Relaxed structures from a DFT study of Al on Ga's site at the threading mixed (a+c) dislocation in GaN (P63mc)

They can include metastable forms and reference structures, such as a clean host or a free molecule. Learned potentials proposed many of the starting structures, and made any amorphous part.

Carriers that the clean core traps (336 Ga and 336 N atoms, charge -1, net moment 0.9 μB), relaxed in r2SCAN:
672
Lattice="19.2073 -19.3712 2.4399 18.9034 19.3712 -3.2153 0 0 10.3674" pbc="T T T"
N 16.957 11.996 -1.867
N 21.712 9.215 -1.774
N 20.172 11.985 -1.757
N 23.338 11.995 -1.793
N 15.485 14.844 -1.81
N 18.731 14.769 -1.658
Ga 13.678 10.166 -1.557
N 21.923 14.762 -1.637
Ga 28.043 7.449 -1.505
Ga 26.451 10.163 -1.37
N 20.63 17.535 -1.432
N 17.454 17.573 -1.443
Ga 16.893 10.118 -1.276
Ga 15.339 12.948 -1.318
Ga 24.913 7.425 -1.198
Ga 23.299 10.159 -1.178
Ga 24.938 12.915 -1.185
Ga 26.621 4.718 -1.123
Ga 18.547 7.35 -1.137
Ga 21.758 7.388 -1.082
Ga 20.114 10.133 -1.147
Ga 18.574 12.899 -1.128
Ga 21.774 12.906 -1.089
Ga 17.155 15.698 -1
Ga 20.341 4.612 -0.905
Ga 23.514 4.647 -0.933
Ga 20.36 15.671 -0.939
Ga 28.591 2.09 -0.792
Ga 25.462 1.912 -0.69
Ga 19.082 18.45 -0.714
Ga 35.335 0.975 -0.629
Ga 32.202 1.266 -0.617
Ga 19.145 1.821 -0.613
Ga 22.306 1.864 -0.625
Ga 30.314 -0.511 -0.49
N 32.567 4.785 -0.372
Ga 21.062 -0.928 -0.288
Ga 24.223 -0.89 -0.318
Ga 27.362 -0.809 -0.336
N 7.07 4.641 -0.287
Ga 12.852 0.543 -0.128
Ga 34.168 3.785 -0.115
N 10.337 4.578 -0.126
N 8.855 7.399 -0.07
Ga 26.213 -3.633 0.021
Ga 9.88 0.841 0.023
Ga 3.566 0.918 0.048
Ga 6.73 0.911 0.034
N 31.309 -4.391 0.119
N 10.52 10.211 0.093
Ga 29.486 -3.552 0.231
N 12.112 7.33 0.21
Ga 16.793 -3.799 0.322
Ga 5.439 3.695 0.258
Ga 8.647 3.665 0.322
N 29.556 4.798 0.27
N 13.689 4.42 0.38
Ga 7.208 6.47 0.448
N 27.982 7.471 0.435
N 13.723 10.18 0.417
Ga 11.915 3.582 0.541
Ga 10.425 6.415 0.629
N 15.33 7.282 0.587
N 26.407 10.184 0.574
N 15.378 12.969 0.65
Ga 31.275 -6.287 0.723
N 12.206 -4.77 0.729
Ga 31.19 4.071 0.716
N 24.893 7.419 0.748
N 16.919 10.123 0.689
Ga 15.398 -6.586 0.838
N 26.596 4.692 0.819
N 18.568 7.33 0.826
N 20.117 10.135 0.81
N 23.279 10.167 0.772
N 18.575 12.917 0.832
N 24.895 12.945 0.764
N 10.644 -7.435 0.886
N 17.143 4.501 0.939
Ga 29.608 6.603 0.887
N 21.762 7.375 0.872
Ga 12.079 9.208 0.859
N 21.751 12.928 0.864
N 33.483 -1.651 1
N 23.528 4.623 1.018
Ga 13.668 6.289 1.006
N 17.139 15.728 0.961
N 20.327 15.704 1.018
Ga 13.844 -9.268 1.075
N 20.371 4.58 1.055
Ga 28.019 9.274 1.062
Ga 13.695 12.055 1.069
N 7.551 -7.387 1.236
Ga 13.847 -4.052 1.189
Ga 33.128 -3.535 1.247
N 28.646 2.01 1.158
Ga 15.276 9.172 1.186
N 19.043 18.493 1.24
Ga 12.277 -6.581 1.337
N 9.225 -4.666 1.266
N 35.356 1.031 1.33
N 32.233 1.347 1.322
N 19.175 1.775 1.347
N 22.338 1.832 1.333
N 25.497 1.875 1.268
Ga 26.503 6.534 1.317
Ga 24.878 9.25 1.343
Ga 16.933 11.98 1.35
N 30.294 -0.527 1.435
N 16.021 1.623 1.366
Ga 28.195 3.837 1.41
Ga 16.952 6.397 1.409
Ga 18.509 9.198 1.405
Ga 23.34 11.992 1.441
Ga 15.454 14.799 1.402
Ga 10.693 -9.238 1.501
N 6.159 -4.608 1.494
Ga 23.372 6.479 1.523
Ga 21.716 9.225 1.457
Ga 20.157 11.976 1.469
N 11.199 -1.986 1.561
N 24.246 -0.925 1.637
N 27.374 -0.85 1.613
Ga 15.632 3.497 1.612
Ga 20.19 6.449 1.553
Ga 18.704 14.744 1.563
Ga 21.903 14.746 1.592
N 8.055 -1.852 1.68
N 14.761 -1.374 1.707
N 17.908 -1.066 1.731
N 21.086 -0.969 1.669
Ga 35.141 -0.855 1.743
Ga 25.14 3.733 1.686
Ga 9.164 -6.504 1.78
Ga 10.831 -3.823 1.849
N 4.894 -1.833 1.756
N 12.835 0.568 1.803
Ga 18.821 3.649 1.754
Ga 22.003 3.697 1.775
N 34.142 3.869 1.819
Ga 17.43 17.534 1.782
Ga 20.601 17.511 1.795
N 23.033 -3.713 1.947
Ga 32.113 -0.581 1.882
N 19.876 -3.754 2.026
N 26.237 -3.673 1.982
N 3.591 0.941 2.003
N 6.753 0.937 1.988
N 9.892 0.878 1.975
Ga 27.155 1.034 1.988
Ga 30.353 1.466 2.024
N 23.064 -14.725 2.12
Ga 7.766 -3.71 2.132
Ga 17.678 0.822 2.116
Ga 20.812 0.908 2.086
Ga 23.973 0.949 2.05
Ga 33.847 2.015 2.128
N 19.898 -14.72 2.191
N 24.823 -11.968 2.249
N 21.623 -6.488 2.191
N 24.815 -6.459 2.17
N 29.498 -3.552 2.173
N 5.463 3.718 2.216
N 21.628 -11.98 2.27
N 23.267 -9.225 2.261
N 26.484 -9.196 2.316
N 28.056 -6.397 2.318
N 16.772 -3.886 2.26
Ga 4.629 -3.693 2.252
Ga 14.657 0.574 2.256
N 8.675 3.697 2.284
N 16.782 -14.654 2.387
N 18.474 -11.967 2.434
N 20.092 -9.247 2.362
N 18.474 -6.539 2.377
Ga 19.559 -1.887 2.446
Ga 22.721 -1.841 2.388
Ga 25.884 -1.791 2.379
Ga 29.047 -1.666 2.352
Ga 12.875 -1.394 2.405
Ga 9.703 -1.004 2.381
Ga 6.518 -0.932 2.447
N 7.228 6.488 2.408
Ga 19.606 -18.453 2.523
Ga 16.393 -2.038 2.539
Ga 3.345 -0.925 2.486
N 11.943 3.593 2.496
N 31.068 3.764 2.533
N 16.937 -9.256 2.623
N 10.459 6.432 2.596
Ga 21.473 -15.685 2.722
N 31.343 -6.294 2.7
Ga 21.494 -4.623 2.693
Ga 24.67 -4.583 2.666
Ga 11.56 1.701 2.705
Ga 2.042 1.846 2.731
Ga 5.209 1.849 2.707
Ga 8.382 1.817 2.717
Ga 18.335 -15.676 2.838
N 15.334 -11.934 2.756
Ga 23.239 -7.37 2.844
N 15.34 -6.562 2.776
Ga 27.927 -4.493 2.788
N 29.545 6.541 2.825
N 12.115 9.202 2.832
Ga 20.061 -12.919 2.942
Ga 23.221 -12.908 2.851
Ga 21.697 -10.153 2.939
Ga 24.874 -10.124 2.909
Ga 26.444 -7.324 2.897
Ga 18.39 -4.684 2.863
Ga 7.094 4.614 2.935
Ga 32.672 4.687 2.875
Ga 28.084 -10.11 3.03
N 13.786 -9.239 3.015
Ga 20.09 -7.41 2.954
N 13.728 -3.785 3.009
N 13.735 6.304 2.984
N 27.97 9.245 3.004
N 13.719 12.068 3.043
Ga 18.553 -10.162 3.121
Ga 29.679 -7.269 3.134
Ga 10.353 4.533 3.088
Ga 8.849 7.382 3.146
Ga 16.938 -12.884 3.181
N 12.203 -11.893 3.204
Ga 16.969 -7.44 3.239
N 33.124 -3.528 3.204
N 15.309 9.173 3.158
N 12.214 -6.528 3.277
Ga 15.319 -4.723 3.334
N 28.098 3.745 3.348
N 26.448 6.49 3.261
N 24.852 9.234 3.29
Ga 10.488 10.198 3.305
N 16.957 11.996 3.317
N 10.636 -9.206 3.443
Ga 31.372 -4.428 3.359
N 16.981 6.377 3.375
Ga 12.079 7.301 3.421
N 18.526 9.195 3.367
N 21.712 9.215 3.41
N 20.172 11.985 3.427
N 23.338 11.995 3.391
N 15.485 14.845 3.374
Ga 15.413 -10.143 3.452
N 15.551 3.514 3.545
Ga 29.701 4.745 3.515
N 20.182 6.426 3.511
N 23.339 6.448 3.474
N 18.732 14.769 3.526
N 21.923 14.762 3.547
Ga 13.83 -12.803 3.6
N 25.073 3.68 3.632
Ga 13.759 4.423 3.63
Ga 13.678 10.166 3.627
Ga 13.84 -7.444 3.674
N 9.105 -6.464 3.723
N 35.109 -0.813 3.695
N 18.777 3.617 3.712
N 21.952 3.653 3.729
Ga 28.043 7.449 3.679
N 17.455 17.573 3.742
N 10.736 -3.741 3.785
N 32.085 -0.564 3.818
Ga 15.295 7.291 3.798
Ga 26.451 10.163 3.814
N 20.63 17.535 3.751
Ga 12.265 -10.107 3.873
N 27.087 0.976 3.948
Ga 16.893 10.118 3.907
Ga 15.339 12.949 3.865
Ga 12.351 -4.727 3.975
N 20.758 0.858 4.04
N 23.91 0.895 4.006
N 30.289 1.358 3.963
Ga 18.547 7.349 4.047
Ga 24.913 7.425 3.985
Ga 20.114 10.133 4.036
Ga 23.299 10.159 4.006
Ga 24.938 12.915 3.999
Ga 10.709 -7.416 4.13
N 7.7 -3.662 4.078
N 17.627 0.784 4.065
N 33.842 2.095 4.077
Ga 26.621 4.718 4.061
Ga 21.758 7.388 4.102
Ga 18.573 12.899 4.055
Ga 21.774 12.906 4.094
N 4.58 -3.654 4.203
Ga 33.465 -1.728 4.22
N 14.622 0.547 4.189
Ga 17.091 4.553 4.153
Ga 17.155 15.698 4.183
Ga 20.36 15.671 4.245
N 22.668 -1.893 4.342
N 25.834 -1.847 4.334
N 28.974 -1.753 4.306
N 12.823 -1.325 4.341
N 9.643 -0.954 4.34
Ga 20.341 4.612 4.279
Ga 23.514 4.647 4.251
N 19.508 -1.941 4.401
N 3.296 -0.883 4.44
N 6.461 -0.886 4.403
Ga 28.591 2.09 4.391
N 19.629 -18.421 4.479
Ga 7.576 -7.386 4.477
Ga 9.255 -4.691 4.51
N 16.391 -2.115 4.489
Ga 25.462 1.912 4.494
Ga 19.083 18.451 4.47
N 21.443 -4.664 4.645
N 24.64 -4.619 4.626
Ga 35.335 0.974 4.554
Ga 32.201 1.266 4.566
Ga 15.991 1.714 4.586
Ga 19.145 1.821 4.571
Ga 22.306 1.864 4.559
N 21.49 -15.661 4.676
Ga 6.152 -4.624 4.729
Ga 30.314 -0.511 4.694
N 11.497 1.779 4.663
N 1.995 1.888 4.684
N 5.165 1.889 4.662
N 8.34 1.864 4.674
N 18.341 -15.642 4.788
N 23.229 -12.891 4.805
N 23.218 -7.387 4.799
N 18.314 -4.741 4.808
N 27.914 -4.546 4.758
Ga 11.149 -2.07 4.795
Ga 27.362 -0.809 4.848
N 32.567 4.785 4.812
N 20.054 -12.902 4.892
N 21.681 -10.151 4.89
N 24.878 -10.122 4.867
N 20.045 -7.43 4.901
N 26.445 -7.342 4.86
Ga 8.025 -1.884 4.906
Ga 14.735 -1.284 4.945
Ga 21.062 -0.928 4.896
Ga 24.223 -0.89 4.866
N 7.07 4.641 4.897
N 28.105 -10.111 4.996
Ga 4.865 -1.855 4.985
Ga 17.887 -0.998 4.952
N 16.91 -12.86 5.122
N 18.517 -10.161 5.066
N 29.713 -7.287 5.108
Ga 12.852 0.543 5.056
Ga 34.168 3.786 5.069
N 10.337 4.578 5.058
N 8.855 7.399 5.113
Ga 18.092 -17.507 5.243
N 16.901 -7.47 5.182
Ga 23.011 -3.678 5.174
Ga 26.213 -3.633 5.205
Ga 9.88 0.841 5.207
Ga 3.565 0.918 5.231
Ga 6.73 0.911 5.217
Ga 23.102 -14.752 5.35
N 15.203 -4.813 5.272
N 31.308 -4.392 5.302
Ga 19.863 -3.711 5.258
N 10.52 10.21 5.276
Ga 19.951 -14.756 5.426
N 15.358 -10.159 5.393
Ga 21.624 -6.461 5.424
Ga 24.801 -6.43 5.396
Ga 29.486 -3.553 5.416
Ga 5.439 3.695 5.442
N 12.112 7.33 5.394
N 13.764 -12.84 5.539
Ga 21.66 -11.991 5.503
Ga 24.837 -11.977 5.474
Ga 23.276 -9.214 5.49
Ga 26.474 -9.19 5.538
Ga 28.022 -6.376 5.537
Ga 16.793 -3.799 5.506
Ga 8.647 3.665 5.506
N 29.556 4.798 5.454
Ga 16.857 -14.707 5.627
Ga 20.12 -9.238 5.599
N 13.766 -7.479 5.614
Ga 18.496 -6.509 5.618
N 13.689 4.42 5.564
Ga 7.208 6.47 5.631
N 27.982 7.471 5.619
N 13.723 10.18 5.6
Ga 18.526 -11.986 5.673
Ga 11.915 3.582 5.724
N 12.203 -10.135 5.812
Ga 10.425 6.415 5.813
N 15.33 7.282 5.771
N 26.407 10.184 5.758
N 15.378 12.969 5.833
Ga 16.985 -9.266 5.865
Ga 31.275 -6.288 5.906
N 12.206 -4.77 5.913
Ga 31.19 4.07 5.899
N 24.893 7.419 5.931
N 16.919 10.123 5.873
N 24.895 12.945 5.947
Ga 15.401 -11.971 5.998
Ga 15.398 -6.586 6.021
N 26.596 4.691 6.002
N 18.568 7.33 6.01
Ga 12.079 9.208 6.043
N 20.117 10.135 5.994
N 23.279 10.167 5.956
N 18.575 12.917 6.015
N 21.751 12.928 6.048
N 10.644 -7.435 6.069
N 17.143 4.501 6.123
Ga 29.608 6.603 6.07
N 21.762 7.375 6.056
N 17.139 15.728 6.145
N 33.484 -1.651 6.184
N 20.371 4.58 6.238
N 23.528 4.623 6.202
Ga 13.668 6.289 6.19
Ga 28.019 9.274 6.246
N 20.327 15.704 6.202
Ga 13.844 -9.268 6.259
N 28.646 2.01 6.342
Ga 13.695 12.054 6.253
Ga 12.272 -11.932 6.447
N 7.551 -7.387 6.42
N 9.225 -4.666 6.45
Ga 13.847 -4.052 6.372
Ga 33.128 -3.535 6.431
Ga 15.276 9.172 6.369
N 19.044 18.494 6.424
Ga 12.277 -6.581 6.521
N 35.356 1.031 6.514
N 32.233 1.347 6.505
N 16.021 1.623 6.549
N 19.175 1.775 6.53
N 22.338 1.832 6.516
N 25.497 1.875 6.452
Ga 26.503 6.534 6.501
Ga 24.879 9.25 6.527
Ga 16.933 11.98 6.533
N 30.294 -0.528 6.619
Ga 28.196 3.837 6.593
Ga 16.952 6.397 6.592
Ga 18.509 9.198 6.589
Ga 21.716 9.225 6.64
Ga 23.34 11.992 6.624
Ga 15.455 14.799 6.586
Ga 10.693 -9.238 6.685
N 6.159 -4.608 6.677
N 11.199 -1.986 6.745
Ga 20.19 6.449 6.737
Ga 23.372 6.479 6.707
Ga 20.157 11.976 6.653
Ga 18.705 14.744 6.747
N 24.246 -0.926 6.82
N 27.374 -0.851 6.797
Ga 15.632 3.497 6.796
Ga 21.903 14.746 6.776
N 8.055 -1.852 6.863
N 4.894 -1.833 6.94
N 14.761 -1.374 6.891
N 17.908 -1.066 6.914
N 21.086 -0.969 6.853
Ga 35.142 -0.855 6.926
Ga 18.821 3.649 6.938
Ga 25.14 3.733 6.87
Ga 9.164 -6.504 6.964
Ga 10.831 -3.823 7.033
N 12.835 0.568 6.986
Ga 22.003 3.697 6.959
N 34.142 3.869 7.003
Ga 17.43 17.534 6.965
Ga 20.601 17.511 6.978
N 23.033 -3.713 7.131
Ga 32.114 -0.58 7.066
N 18.045 -17.456 7.196
N 19.876 -3.754 7.209
N 26.237 -3.673 7.166
N 3.591 0.941 7.187
N 6.753 0.937 7.172
N 9.892 0.878 7.158
Ga 23.973 0.949 7.234
Ga 27.156 1.034 7.172
Ga 30.353 1.466 7.208
N 23.064 -14.725 7.304
Ga 7.766 -3.71 7.315
Ga 17.678 0.822 7.3
Ga 20.812 0.908 7.27
Ga 33.847 2.015 7.312
N 19.898 -14.72 7.375
N 24.823 -11.968 7.432
N 23.267 -9.225 7.444
N 21.623 -6.488 7.375
N 24.815 -6.459 7.354
N 16.772 -3.886 7.443
Ga 4.629 -3.693 7.435
N 29.498 -3.553 7.358
Ga 14.657 0.574 7.44
N 5.463 3.718 7.4
N 21.628 -11.98 7.454
N 20.092 -9.247 7.545
N 26.484 -9.196 7.5
N 28.056 -6.397 7.502
Ga 29.048 -1.666 7.535
N 8.675 3.697 7.468
N 16.782 -14.654 7.57
N 18.474 -11.967 7.618
N 18.474 -6.539 7.561
Ga 19.559 -1.887 7.63
Ga 22.721 -1.841 7.572
Ga 25.884 -1.791 7.562
Ga 12.875 -1.394 7.588
Ga 9.703 -1.004 7.565
Ga 6.518 -0.932 7.63
N 7.228 6.488 7.592
Ga 19.605 -18.453 7.707
Ga 16.393 -2.038 7.722
Ga 3.345 -0.925 7.67
N 11.943 3.593 7.68
N 31.068 3.764 7.717
N 16.937 -9.256 7.807
N 10.459 6.432 7.78
Ga 21.473 -15.685 7.906
N 15.334 -11.934 7.94
N 31.343 -6.294 7.884
Ga 21.494 -4.623 7.877
Ga 24.669 -4.583 7.85
Ga 11.56 1.701 7.889
Ga 2.043 1.846 7.915
Ga 5.21 1.849 7.89
Ga 8.382 1.817 7.901
Ga 18.335 -15.677 8.022
Ga 23.221 -12.908 8.034
Ga 23.239 -7.37 8.028
N 15.34 -6.562 7.96
Ga 18.39 -4.684 8.047
Ga 27.926 -4.493 7.972
N 29.545 6.541 8.009
N 12.115 9.202 8.016
Ga 20.061 -12.919 8.126
Ga 21.697 -10.153 8.122
Ga 24.874 -10.124 8.093
Ga 20.09 -7.41 8.138
Ga 26.444 -7.324 8.08
Ga 7.094 4.614 8.119
Ga 32.672 4.687 8.058
Ga 28.084 -10.11 8.214
N 13.786 -9.239 8.199
N 13.728 -3.785 8.193
N 13.735 6.304 8.167
N 27.97 9.245 8.187
N 13.719 12.069 8.226
Ga 18.553 -10.162 8.305
Ga 29.679 -7.269 8.318
Ga 10.353 4.533 8.272
Ga 8.849 7.381 8.33
N 15.309 9.173 8.341
Ga 16.938 -12.884 8.365
N 12.203 -11.893 8.388
Ga 16.969 -7.44 8.423
N 33.125 -3.528 8.388
N 26.448 6.49 8.444
N 12.214 -6.528 8.461
Ga 15.319 -4.723 8.518
Ga 31.372 -4.429 8.543
N 28.098 3.745 8.532
N 24.852 9.233 8.473
Ga 10.488 10.198 8.488
Ga 15.413 -10.143 8.635
N 10.636 -9.206 8.626
N 16.981 6.377 8.559
Ga 12.079 7.302 8.604
N 18.526 9.195 8.55
N 15.551 3.514 8.728
Ga 29.701 4.745 8.699
N 20.182 6.426 8.694
N 23.339 6.448 8.657
Ga 13.83 -12.803 8.783
N 25.073 3.68 8.816
Ga 13.759 4.423 8.813
Ga 13.84 -7.444 8.858
N 9.105 -6.464 8.907
N 35.109 -0.812 8.879
N 18.776 3.617 8.896
N 21.952 3.653 8.913
N 10.736 -3.741 8.968
N 32.085 -0.564 9.002
Ga 15.295 7.291 8.982
Ga 12.265 -10.107 9.057
N 27.087 0.976 9.132
N 30.29 1.358 9.147
Ga 12.351 -4.727 9.159
N 17.627 0.784 9.249
N 20.758 0.858 9.223
N 23.91 0.895 9.19
Ga 10.709 -7.416 9.314
N 7.7 -3.662 9.261
N 33.841 2.095 9.26
Ga 17.091 4.553 9.337
N 4.58 -3.654 9.387
Ga 33.465 -1.728 9.404
N 14.621 0.547 9.373
N 22.668 -1.893 9.526
N 25.834 -1.847 9.517
N 28.974 -1.754 9.49
N 12.823 -1.325 9.524
N 9.643 -0.954 9.524
N 19.508 -1.941 9.584
N 3.296 -0.883 9.624
N 6.461 -0.886 9.586
N 19.629 -18.42 9.663
Ga 7.576 -7.386 9.66
Ga 9.255 -4.691 9.693
N 16.391 -2.115 9.673
N 21.443 -4.664 9.829
N 24.64 -4.619 9.81
Ga 15.991 1.714 9.77
N 11.497 1.779 9.847
N 5.165 1.889 9.845
N 21.49 -15.661 9.86
Ga 6.152 -4.624 9.913
N 27.914 -4.546 9.942
N 1.995 1.888 9.868
N 8.34 1.864 9.858
N 18.341 -15.642 9.971
N 23.229 -12.891 9.989
N 23.218 -7.387 9.983
N 26.445 -7.342 10.044
N 18.314 -4.741 9.992
Ga 11.149 -2.07 9.978
N 20.054 -12.902 10.075
N 21.681 -10.151 10.073
N 24.878 -10.122 10.05
N 20.045 -7.43 10.085
Ga 8.025 -1.884 10.09
Ga 14.735 -1.284 10.129
Ga 17.887 -0.998 10.136
N 18.517 -10.161 10.25
N 28.105 -10.111 10.18
Ga 4.865 -1.855 10.168
N 16.91 -12.86 10.306
N 29.713 -7.286 10.291
Ga 18.092 -17.506 10.426
N 16.901 -7.47 10.366
Ga 19.863 -3.711 10.442
Ga 23.011 -3.678 10.358
Ga 23.102 -14.752 10.533
N 15.203 -4.813 10.455
Ga 19.951 -14.756 10.609
N 15.358 -10.159 10.576
Ga 21.624 -6.461 10.607
Ga 24.801 -6.43 10.58
N 13.764 -12.84 10.723
Ga 21.66 -11.991 10.687
Ga 24.837 -11.977 10.658
Ga 23.275 -9.214 10.674
Ga 26.474 -9.19 10.722
Ga 28.022 -6.376 10.72
Ga 16.857 -14.707 10.811
Ga 20.12 -9.238 10.782
N 13.766 -7.479 10.798
Ga 18.496 -6.509 10.801
Ga 18.526 -11.986 10.857
N 12.203 -10.135 10.996
Ga 16.985 -9.266 11.048
Ga 15.401 -11.971 11.181
Ga 12.273 -11.932 11.631
N 18.045 -17.456 12.38
